Relaxed structures: R-3m HgIn(10-14) on R-3m RbTbSe2(0001)

4 cells of HgIn(10-14) on 6 of RbTbSe2(0001), with [3-2-1-1] along [1-100]; the film is strained by +4.4% and −0.5% in the plane and −1.9% along its normal. The learned potential PET-MAD placed the film on the substrate, for up to three pairs of terminations. DFT then relaxed up to 6 Å on each side of the interface, with the rest of the substrate held and the rest of the film rigid, and the same atoms of each slab alone.

The interface (24 Hg, 24 In, 18 Rb, 36 Se and 18 Tb atoms), relaxed in r2SCAN+rVV10:
120
Lattice="-6.3226 -3.6503 0 6.3226 -10.951 0 0 0 50.4" pbc="T T F"
Rb 2.088 -10.967 7.077
Rb -0.02 -7.317 7.077
Rb -2.127 -3.666 7.077
Se -0.01 -12.174 9.192
Se -2.117 -8.524 9.192
Se 2.114 -8.514 9.182
Se -4.225 -4.873 9.192
Se 0.007 -4.864 9.182
Se -2.101 -1.214 9.182
Tb -0.021 -9.746 10.744
Tb 4.229 -9.729 10.73
Tb -2.128 -6.096 10.744
Tb 2.121 -6.079 10.73
Tb -4.236 -2.446 10.744
Tb 0.014 -2.428 10.73
Se 2.107 -10.951 12.301
Se 0 -7.301 12.301
Se 4.215 -7.301 12.301
Se -2.108 -3.65 12.301
Se 2.107 -3.65 12.301
Se 0 0 12.301
Rb 0 -12.168 14.686
Rb -2.108 -8.518 14.686
Rb 2.107 -8.518 14.686
Rb -4.215 -4.867 14.686
Rb 0 -4.867 14.686
Rb -2.107 -1.217 14.686
Se 0 -9.734 17.071
Se 4.215 -9.734 17.071
Se -2.107 -6.084 17.071
Se 2.108 -6.084 17.071
Se -4.215 -2.434 17.071
Se 0 -2.434 17.071
Tb 2.107 -10.951 18.636
Tb 0 -7.301 18.636
Tb 4.215 -7.301 18.636
Tb -2.108 -3.65 18.636
Tb 2.107 -3.65 18.636
Tb 0 0 18.636
Se 0 -12.168 20.2
Se -2.108 -8.518 20.2
Se 2.107 -8.518 20.2
Se -4.215 -4.867 20.2
Se 0 -4.867 20.2
Se -2.107 -1.217 20.2
Rb 0 -9.734 22.586
Rb 4.215 -9.734 22.586
Rb -2.107 -6.084 22.586
Rb 2.108 -6.084 22.586
Rb -4.215 -2.434 22.586
Rb 0 -2.434 22.586
Se -2.111 -10.94 24.967
Se 2.131 -10.922 24.96
Se -0.026 -7.334 24.999
Se -2.088 -3.662 24.987
Se 2.095 -3.656 24.996
Se 0.009 -0.023 24.963
Tb 0.045 -12.172 26.455
Tb 2.109 -8.469 26.521
Tb -2.103 -1.248 26.515
Tb -2.159 -8.526 26.589
Tb -4.202 -4.872 26.556
Tb 0.013 -4.913 26.576
Se 2.09 -13.343 28.043
Se 4.243 -9.696 28.02
Se -2.118 -6.116 28.096
Se 2.115 -6.116 28.115
Se -0.011 -2.437 28.132
Se -0.007 -9.804 28.185
In -1.253 -11.615 30.046
Rb -2.315 -3.728 30.298
Rb 2.453 -10.847 30.496
Rb 0.062 -7.162 30.525
In 0.961 -1.993 30.819
Hg -3.631 -7.907 31.253
In 0.361 -13.726 31.487
In -2.456 -10.299 32.369
Hg -1.34 -1.197 32.778
Hg -0.089 -3.956 33.004
Hg -2.446 -5.75 33.276
Hg 1.98 -8.711 33.392
Hg 0.255 -11.072 33.505
Hg -3.848 -2.419 33.485
In -0.883 -8.216 34.025
In 4.665 -9.567 34.16
Hg 1.844 -5.828 34.4
In -5.121 -4.881 34.513
In -2.112 -1.449 35.863
In -3.22 -7.278 35.96
In 0.039 -3.731 36.068
In 1.354 -11.235 36.267
In -1.62 -10.043 36.447
Hg -2.888 -4.351 36.393
Hg 0.078 -13.959 36.515
Hg 2.962 -8.775 36.489
Hg 0.014 -6.855 36.517
Hg 3.53 -11.612 38.742
Hg 0.368 -9.787 38.742
In 5.11 -8.874 38.742
Hg -2.793 -7.962 38.742
In 1.949 -7.049 38.742
In -1.212 -5.224 38.742
In -4.373 -3.399 38.742
Hg 0.368 -2.486 38.742
Hg 0.931 -12.46 40.928
Hg -2.231 -10.635 40.928
In 2.546 -9.661 40.871
In -0.615 -7.836 40.871
In -3.776 -6.011 40.871
Hg 0.931 -5.16 40.928
Hg -2.231 -3.334 40.928
In -0.615 -0.535 40.871
In 3.272 -12.038 43.004
In 0.111 -10.213 43.004
In -3.051 -8.388 43.004
In 0.111 -2.913 43.004
Hg 4.855 -9.28 43.341
Hg 1.694 -7.455 43.341
Hg -1.468 -5.63 43.341
Hg -4.629 -3.805 43.341

The strained slab of R-3m HgIn(10-14) alone (24 Hg and 24 In atoms), relaxed in r2SCAN+rVV10:
48
Lattice="-6.3226 -3.6503 0 6.3226 -10.951 0 0 0 25.6" pbc="T T F"
Hg -1.608 -8.653 6.935
Hg -1.608 -1.36 6.924
Hg 1.884 -4.083 7.341
Hg 1.903 -11.373 7.371
In 0.515 -14.046 7.896
In 0.523 -6.75 7.912
In -3.468 -5.082 8.041
In 2.863 -8.732 8.129
Hg -0.86 -11.239 8.469
Hg -0.879 -3.936 8.467
Hg 2.864 -6.026 9.778
Hg -3.475 -2.42 9.781
In 4.455 -10.704 9.961
In -1.879 -7.003 9.954
In 0.519 -9.204 10.102
In 0.559 -1.914 10.073
Hg 3.248 -8.713 11.725
Hg -3.067 -5.041 11.747
Hg 0.324 -14.031 11.823
Hg 0.324 -6.717 11.816
In 1.761 -11.412 11.874
In 1.764 -4.1 11.88
In -1.606 -2.519 12.138
In -1.625 -9.854 12.161
In -1.093 -12.645 14.183
Hg 3.649 -11.732 14.183
Hg 0.488 -9.907 14.183
Hg -2.673 -8.082 14.183
In 2.068 -7.169 14.183
In -1.093 -5.344 14.183
In -4.254 -3.519 14.183
Hg 0.488 -2.606 14.183
In 2.666 -9.781 16.313
In -0.496 -7.956 16.313
In -3.657 -6.131 16.313
In -0.496 -0.655 16.313
Hg 1.05 -12.58 16.37
Hg -2.111 -10.755 16.37
Hg 1.05 -5.279 16.37
Hg -2.111 -3.454 16.37
In 3.391 -12.158 18.446
In 0.23 -10.333 18.446
In -2.931 -8.508 18.446
In 0.23 -3.033 18.446
Hg 4.975 -9.4 18.782
Hg 1.813 -7.575 18.782
Hg -1.348 -5.75 18.782
Hg -4.509 -3.925 18.782
